Relaxed structures: amorphous La95Ba5 oxide

A learned potential made each cell by melting and quenching, and DFT then relaxed it at 0 K.

A cell of the glass, with its volume free (Ba2La38O59), relaxed in r2SCAN+rVV10:
99
Lattice="12.0687 0 0 0 12.0687 0 0 0 12.0687" pbc="T T T"
La 0.728 5.661 0.04
O 9.58 1.714 0.228
O 6.455 3.33 0.302
Ba 11.944 11.983 0.319
O 0.292 3.224 0.435
La 7.899 5.476 0.484
O 6.856 11.658 0.672
La 10.378 8.063 0.846
O 3.252 1.554 0.993
O 10.592 5.52 1.215
O 2.22 10.408 1.205
La 4.376 11.384 1.219
La 4.226 7.097 1.557
La 7.593 1.636 1.73
La 4.607 3.603 1.686
O 8.249 7.852 1.756
O 0.402 7.547 1.902
O 5.374 9.117 1.908
La 10.456 3.3 2.047
La 7.525 9.972 2.336
La 1.535 2.433 2.41
O 8.292 3.949 2.549
O 11.63 1.096 2.78
O 2.103 4.698 2.848
O 5.847 2.137 3.084
O 5.189 5.412 3.115
La 1.413 9.332 3.144
O 8.416 11.992 3.251
O 3.137 7.757 3.465
La 0.132 6.014 3.626
O 5.135 11.373 3.633
Ba 7.769 6.62 3.853
O 11.282 9.674 3.999
O 11.489 3.78 4.213
La 10.54 11.774 4.34
O 2.256 1.716 4.394
La 4.834 9.169 4.486
O 10.187 6.461 4.636
O 7.181 9.048 4.676
La 3.272 5.715 4.817
La 6.522 3.494 4.868
La 6.891 0.165 5.112
O 2.659 10.145 5.099
La 3.549 0.219 5.428
O 8.414 2.227 5.629
O 1.032 7.204 5.616
La 0.666 2.426 5.949
La 9.867 4.454 5.995
O 5.357 1.746 6.111
O 4.883 4.627 6.051
O 7.719 5.276 6.124
O 4.381 7.482 6.131
La 10.903 8.187 6.147
O 8.682 11.249 6.279
O 11.557 0.424 6.362
O 2.031 4.291 6.433
O 5.489 10.823 6.682
La 2.4 8.721 7.093
O 2.369 1.239 7.267
La 6.001 6.264 7.32
La 7.447 9.533 7.318
O 10.887 6.061 7.407
La 9.497 1.056 7.496
La 3.921 3.099 7.578
O 10.931 3.021 7.663
O 0.151 9.413 7.707
O 9.329 8.357 8.008
La 0.985 5.494 8.14
La 0.796 11.831 8.45
O 2.842 10.492 8.642
O 5.514 4.625 8.855
O 2.475 7.209 8.935
O 6.029 7.917 8.982
La 4.886 11.472 9.033
O 2.626 4.2 9.297
O 10.365 11.794 9.326
O 8.35 1.703 9.448
La 9.817 6.248 9.539
O 7.169 10.589 9.458
O 4.626 1.689 9.665
La 10.744 9.474 9.655
La 6.697 3.08 10.093
O 11.749 4.874 10.09
O 0.631 1.413 10.189
La 10.771 2.804 10.345
La 3.994 5.902 10.27
O 0.583 10.501 10.486
O 8.667 4.481 10.569
La 2.367 9.237 10.836
La 2.567 2.466 10.882
O 11.512 7.546 10.897
La 8.547 11.91 10.914
La 6.625 8.654 10.991
O 8.63 7.403 11.143
O 4.513 10.267 11.092
O 5.819 6.535 11.895
O 2.712 7.179 11.889
O 3.282 4.431 12.018
O 9.846 10.242 12.002

A cell of the glass, with its volume free (Ba2La38O59), relaxed in r2SCAN+rVV10:
99
Lattice="12.0859 0 0 0 12.0859 0 0 0 12.0859" pbc="T T T"
O 9.209 11.299 0.043
O 11.056 8.966 0.2
O 1.739 9.884 0.239
La 1.387 2.205 0.329
O 3.258 0.65 0.413
O 4.896 5.066 0.382
O 8.011 5.697 0.601
O 8.961 2.43 0.937
La 3.932 10.123 0.954
La 6.016 7.1 1.299
O 6.452 10.837 1.303
La 9.112 9.002 1.543
O 6.108 2.408 1.608
La 12.058 10.867 1.576
La 7.965 0.528 1.749
O 1.425 6.186 1.739
Ba 10.328 4.583 1.798
O 2.389 3.04 2.197
La 3.383 5.06 2.397
La 4.253 1.381 2.507
O 4.629 8.465 2.807
O 9.773 10.88 2.823
O 0.991 0.523 2.973
O 7.453 8.345 3.053
O 10.296 7.517 3.177
O 3.974 11.262 3.15
O 5.752 5.8 3.383
O 0.647 9.502 3.483
La 6.039 10.218 3.616
O 6.687 0.727 3.732
La 6.671 3.668 3.681
La 0.535 6.956 3.72
O 8.841 4.435 3.989
O 4.354 3.173 4.112
O 11.894 4.334 4.142
La 1.215 2.466 4.247
O 2.64 6.106 4.509
La 8.462 6.763 4.465
La 2.092 11.085 4.562
La 10.642 9.847 4.747
La 4.599 7.306 4.939
La 7.445 0.667 5.846
O 2.732 1.175 5.803
La 10.311 3.727 5.88
O 6.212 10.713 5.914
O 9.552 8.227 5.965
O 11.93 1.945 6.116
O 6.723 3.314 6.053
O 6.699 7.409 6.106
O 3.224 9.562 6.052
O 0.221 10.822 6.178
O 9.15 11.122 6.163
O 0.445 7.382 6.266
La 4.484 2.809 6.421
O 4.557 5.497 6.639
O 9.044 5.519 6.912
O 9.147 1.91 7.018
La 2.095 5.685 7.026
La 7.764 9.321 7.155
La 6.682 5.433 7.429
La 1.337 9.205 7.434
La 10.724 0.212 7.493
O 5.811 1.012 7.64
O 11.931 4.74 7.592
La 10.634 6.947 7.648
La 4.477 11.106 7.578
La 1.446 1.962 7.923
O 2.828 3.689 7.859
O 6.097 9.81 8.745
O 2.994 0.526 8.934
La 7.617 2.027 8.885
O 9.09 8.423 8.924
O 2.932 9.728 8.966
O 2.693 6.664 9.116
O 0.004 10.325 9.113
O 11.587 1.764 9.247
O 9.119 11.932 9.323
O 6.22 6.397 9.54
O 5.706 3.372 9.714
La 4.582 8.262 9.739
La 11.098 4.141 9.753
O 8.802 3.689 10.083
O 10.78 6.41 10.085
La 4.004 4.861 10.21
La 10.211 9.906 10.347
La 1.789 11.201 10.43
La 8.388 6.691 10.539
La 4.501 1.3 10.609
O 2.766 3.023 10.77
La 6.988 10.784 10.922
O 4.673 10.94 10.888
O 6.976 1.111 11.019
La 10.111 1.284 11.214
Ba 0.984 7.443 11.675
O 7.754 8.565 11.693
O 0.045 0.233 11.821
O 11.537 3.35 11.875
O 4.384 8.053 11.946
La 7.041 3.633 11.971

A cell of the glass, with its volume free (Ba2La38O59), relaxed in r2SCAN+rVV10:
99
Lattice="11.9267 0 0 0 11.9267 0 0 0 11.9267" pbc="T T T"
O 8.462 8.446 0.039
O 11.642 7.002 0.081
La 5.486 9.207 0.199
O 7.273 11.198 0.153
La 6.557 4.343 0.48
O 2.481 5.759 0.543
O 0.921 9.951 0.608
O 4.15 11.278 0.681
La 0.447 1.235 0.771
O 4.707 2.726 1
O 7.68 2.263 1.079
La 9.562 6.663 1.271
O 10.29 0.162 1.536
La 5.88 0.665 1.566
La 1.533 7.71 1.607
O 3.731 8.569 1.646
O 1.028 3.409 1.829
La 8.162 9.924 2.08
O 10.312 8.983 2.182
La 3.34 4.302 2.263
O 9.519 4.46 2.568
O 1.529 0.378 2.719
O 5.662 5.046 2.67
O 5.965 9.699 2.81
La 9.239 1.869 2.884
O 7.919 7.238 2.898
La 3.338 10.733 3.022
La 11.709 10.671 2.987
La 5.149 7.422 3.208
O 7.793 0.105 3.349
O 11.762 6.642 3.319
La 11.655 4.393 3.537
O 2.979 6.24 3.531
O 4.969 0.399 3.719
O 1.551 9.186 3.756
La 7.715 5.016 3.984
O 11.146 1.96 4.413
O 3.55 3.235 4.431
La 9.939 8.041 4.482
La 5.809 2.378 4.64
La 1.632 1.82 4.674
O 8.26 2.768 4.818
O 10.864 10.243 5.049
La 1.479 7.198 5.176
La 6.659 10.934 5.256
O 2.61 11.717 5.303
O 8.956 6.153 5.372
O 0.907 4.633 5.546
O 4.714 7.449 5.533
O 8.104 9.144 5.467
La 3.929 5.15 5.944
O 6.105 4.526 5.961
La 9.657 1.391 6.442
La 0.963 10.589 6.418
O 11.313 7.576 6.487
O 5.948 1.449 6.57
Ba 7.005 7.135 6.746
Ba 10.447 5.138 6.884
O 1.961 8.657 6.965
O 1.521 1.712 7.069
O 8.172 11.583 7.069
O 5.236 10.593 7.169
La 3.727 0.756 7.347
La 9.627 9.751 7.452
O 11.025 11.695 7.469
O 3.891 3.348 7.707
O 2.489 6.028 7.658
La 4.052 8.672 7.941
O 10.727 2.685 8.012
La 1.525 3.926 7.952
La 6.254 3.326 8.253
O 8.141 5.255 8.522
O 2.11 11.184 8.552
La 0.685 7.473 8.739
O 7.793 9.053 8.747
O 5.362 6.885 8.767
La 6.597 11.225 8.955
La 0.168 0.918 9.109
O 5.023 1.046 9.347
O 11.721 5.257 9.289
O 11.044 9.007 9.262
O 8.054 2.127 9.551
La 9.562 3.945 9.824
O 2.583 8.129 9.982
O 4.905 9.859 10.031
La 7.454 7.094 10.101
O 2.264 3.975 10.235
La 3.863 6.023 10.33
O 5.406 4.075 10.402
O 10.754 11.686 10.643
La 3.809 2.287 10.795
La 2.62 10.515 10.79
O 1.84 0.904 10.94
O 10.976 2.663 11.334
La 8.911 0.912 11.385
O 8.537 5.363 11.499
La 10.758 9.477 11.451
La 0.551 4.765 11.564
O 5.702 6.778 11.721

A cell of the glass, with its volume free (Ba2La38O59), relaxed in r2SCAN+rVV10:
99
Lattice="12.2056 0 0 0 12.2056 0 0 0 12.2056" pbc="T T T"
O 12.17 6.707 0.032
O 6.286 8.313 -0.001
O 2.003 3.865 0.308
O 0.198 9.758 0.448
O 9.085 7.356 0.542
O 3.066 12.062 0.518
La 4.788 10.194 0.6
Ba 10.43 11.641 0.927
O 6.746 3.488 0.985
La 6.882 5.89 1.126
La 9.007 2.791 1.317
La 2.893 2.078 1.468
La 11.122 8.114 1.635
La 0.128 4.5 1.723
Ba 3.476 6.619 1.814
La 7.748 9.008 1.852
La 1.591 10.65 2.048
O 3.516 9.478 2.499
O 6.284 10.588 2.573
O 9.252 0.985 2.692
O 1.139 2.528 2.749
O 10.545 3.546 2.983
O 6.124 7.499 3.004
O 9.65 9.852 2.972
O 11.134 6.361 3.108
O 7.667 4.87 3.211
O 12.147 11.881 3.171
O 4.619 4.64 3.261
O 1.716 5.415 3.274
O 0.451 8.936 3.335
La 6.135 2.929 3.353
O 4.012 1.798 3.512
La 8.087 11.664 4.095
La 11.252 1.708 4.241
La 5.01 9.345 4.339
La 9.537 5.192 4.482
La 0.699 6.958 4.55
La 2.594 3.554 4.576
O 6.778 1.136 4.826
La 11.382 10.376 4.772
La 5.878 5.866 4.914
O 9.807 12.168 5.615
La 4.642 0.545 5.673
O 6.902 10.135 5.656
O 0.505 2.772 5.849
O 6.156 3.627 5.824
O 9.688 3.274 5.935
O 4.918 7.681 5.959
O 3.499 5.079 6.147
O 11.389 6.052 6.089
O 3.922 10.595 6.089
O 8.023 6.38 6.185
O 3.25 2.152 6.456
O 1.293 8.163 6.484
O 0.344 11.671 6.523
O 10.317 9.25 6.629
La 7.791 2.012 6.917
La 8.092 8.644 6.899
La 11.421 4.109 7.254
La 3.185 6.973 7.413
La 1.925 10.23 7.499
O 5.908 0.512 7.67
La 1.344 1.411 7.735
La 4.607 3.589 7.681
La 11.562 7.668 7.942
La 10.441 11.451 7.968
La 5.431 10.33 8.117
La 7.903 5.545 8.529
O 2.991 12.034 8.48
O 9.054 1.105 8.746
O 6.78 3.535 8.708
O 6.646 7.912 8.846
O 3.59 8.853 8.803
O 8.263 10.358 8.83
O 0.619 3.336 9.032
O 0.153 9.548 9.034
O 9.933 4.414 9.102
O 4.132 5.528 9.109
O 11.839 0.615 9.184
O 1.145 6.613 9.282
O 9.591 7.32 9.271
O 3.642 2.78 9.874
La 10.626 2.298 10.129
La 2.094 4.564 10.314
La 3.908 0.513 10.429
O 5.476 10.835 10.418
La 7.617 0.067 10.451
La 4.861 7.402 10.479
La 8.122 8.734 10.568
O 7.65 5.502 10.943
La 1.196 8.484 10.888
La 5.851 3.664 10.97
La 10.164 5.835 11.123
O 5.877 1.375 11.221
O 9.271 1.27 11.731
O 3.285 8.502 11.895
O 4.86 5.605 12.092
O 8.374 10.477 12.098
O 10.686 3.829 12.159

A cell of the glass, with its volume free (Ba2La38O59), relaxed in r2SCAN+rVV10:
99
Lattice="12.0849 0 0 0 12.0849 0 0 0 12.0849" pbc="T T T"
O 2.266 0.141 0.015
O 2.927 3.627 0.113
La 10.194 3.85 0.122
La 6.253 10.423 0.231
La 3.898 5.752 0.493
La 11.171 8.283 0.609
O 6.105 3.188 0.696
O 9.018 9.593 0.813
La 4.122 1.641 0.886
La 2.573 9.934 1.083
O 9.012 5.593 1.307
O 11.729 10.88 1.304
O 7.132 0.263 1.408
O 12.076 6.012 1.591
O 6.073 6.257 1.695
La 9.46 11.885 1.699
La 1.037 3.639 1.782
O 3.435 7.78 1.845
O 4.271 11.613 2.146
O 10.552 3.376 2.359
O 2.66 5.172 2.446
O 6.263 9.326 2.428
La 7.124 4.354 2.562
O 2.646 2.268 2.679
O 10.805 8.304 3.025
La 8.415 8.56 2.966
La 10.542 5.613 3.253
La 1.605 7.13 3.28
O 1.775 9.611 3.345
O 8.42 10.925 3.508
La 5.088 7.562 3.591
La 11.773 10.348 3.655
La 6.082 11.299 3.669
O 10.73 0.37 3.772
Ba 2.497 0.182 3.948
O 8.41 6.279 4.012
La 3.259 3.897 4.306
O 5.565 4.242 4.284
O 0.394 3.794 4.469
O 8.172 3.132 4.593
La 10.506 2.475 4.693
O 3.254 6.526 4.84
O 11.998 6.632 4.988
O 5.147 9.652 5.144
O 4.13 1.801 5.267
O 8.646 9.047 5.284
La 9.171 11.429 5.744
La 6.283 2.41 5.813
O 6 6.882 5.864
O 6.974 0.189 5.962
La 7.864 5.336 6.021
O 11.288 10.149 6.048
La 10.555 8.003 6.171
O 1.936 11.86 6.371
O 10.088 4.458 6.603
La 0.325 4.982 6.599
O 10.584 1.057 6.743
O 2.528 4.134 6.676
La 6.972 8.763 6.795
La 4.155 5.907 6.878
La 3.509 10.027 6.912
La 2.882 1.797 7.359
O 6.051 4.32 7.351
O 8.657 7.079 7.511
La 0.134 11.501 7.827
O 8.423 10.43 7.913
O 4.304 0.097 7.96
O 11.791 7.183 8.02
O 3.356 7.742 7.992
O 5.416 9.703 8.34
La 6.578 11.897 8.51
Ba 9.987 2.355 8.746
O 1.94 10.105 8.764
O 7.332 1.986 9.008
O 11.813 4.372 9.032
La 10.036 5.933 9.062
O 3.808 3.004 9.19
O 1.288 1.092 9.253
La 1.389 7.918 9.539
La 5.892 3.809 9.579
La 4.838 8.069 9.92
O 11 11.246 9.893
La 9.122 9.801 10.099
La 3.276 11.697 10.078
La 1.801 3.796 10.17
O 8.578 4.555 10.498
O 2.616 6.145 10.512
O 5.655 5.93 10.619
O 7.701 11.455 10.665
O 9.954 7.496 10.802
O 6.944 8.598 10.834
O 5.214 0.519 11.097
O 4.117 9.733 11.33
La 0.019 0.457 11.471
La 7.39 1.568 11.539
O 0.19 2.876 11.741
O 1.055 8.765 11.706
La 7.639 6.541 11.759
O 9.712 1.532 11.981

A cell of the glass, with its volume free (Ba2La38O59), relaxed in r2SCAN+rVV10:
99
Lattice="12.1376 0 0 0 12.1376 0 0 0 12.1376" pbc="T T T"
O 7.029 5.183 0.045
La 2.58 3.408 0.224
O 7.437 0.533 0.389
La 5.034 0.633 0.427
La 2.931 8.471 0.381
La 6.643 9.632 0.599
La 11.614 8.238 0.757
O 11.419 0.31 1.066
La 9.192 5.462 1.155
La 1.553 11.797 1.223
O 0.592 3.765 1.287
La 10.74 2.49 1.588
O 3.336 1.608 1.726
O 8.238 3.007 1.693
O 3.752 4.551 1.772
O 1.406 7.307 1.915
O 8.84 10.398 1.86
La 5.618 5.922 1.965
O 5.699 11.136 2.007
O 6.302 8.19 2.35
O 3.052 9.797 2.25
O 0.172 10.001 2.322
O 10.465 7.067 2.38
La 7.5 0.298 2.902
O 7.789 5.835 2.917
La 0.299 5.371 3.085
O 10.448 4.104 3.228
La 10.694 11.144 3.449
O 9.647 1.19 3.559
La 3.985 2.935 3.631
La 8.469 7.889 3.744
La 1.577 8.699 3.771
La 7.779 3.678 3.927
La 5.058 9.616 3.931
O 6.139 1.833 3.993
O 5.569 4.663 4.015
O 0.851 3.73 4.799
O 3.584 7.939 4.825
O 6.817 11.132 4.839
O 12.027 0.303 4.951
O 0.612 6.699 5.038
La 11.021 2.474 5.078
O 3.448 1.46 5.234
O 9.906 9.835 5.249
O 6.606 8.306 5.279
O 9.188 7.001 5.72
O 3.69 10.758 5.739
O 8.939 3.587 6.023
La 5.377 0.414 6.113
Ba 5.106 6.166 6.112
O 0.835 9.756 6.07
La 1.97 0.116 6.201
La 11.232 7.92 6.475
La 7.794 9.827 6.547
La 1.13 4.925 6.723
La 2.816 8.763 6.906
La 10.98 11.447 7.085
O 3.194 4.672 7.281
O 11.053 1.748 7.364
La 8.379 5.646 7.434
O 8.742 11.843 7.552
O 6.418 1.625 7.827
La 8.742 2.156 7.868
O 1.132 7.34 7.927
O 6.029 10.673 7.935
O 3.48 0.989 7.989
O 6.225 4.72 8.205
O 10.688 9.436 8.255
O 10.254 6.6 8.393
O 4.236 7.221 8.506
La 4.605 3.034 8.598
O 0.732 11.698 8.723
O 7.288 7.527 8.889
O 2.984 9.679 9.069
O 9.004 4.087 9.207
O 0.741 4.321 9.185
La 5.305 9.034 9.435
La 2.413 6.108 9.513
La 0.601 9.398 9.633
La 6.941 12.093 9.566
Ba 11.992 1.786 9.82
La 9.293 8.402 9.835
La 2.975 11.878 9.821
La 10.874 5.142 10.094
La 5.973 5.867 10.219
O 9.117 1.09 10.254
O 3.936 4.584 10.467
O 5.666 1.899 10.652
O 7.887 10.108 10.714
O 5.06 11.001 11.016
O 1.216 7.523 11.076
O 10.892 9.714 11.172
O 2.063 1.208 11.385
La 7.86 2.786 11.533
O 10.039 6.876 11.525
O 5.126 7.834 11.608
O 1.828 10.349 11.668
O 10.126 3.691 11.827
La 9.592 11.496 11.928
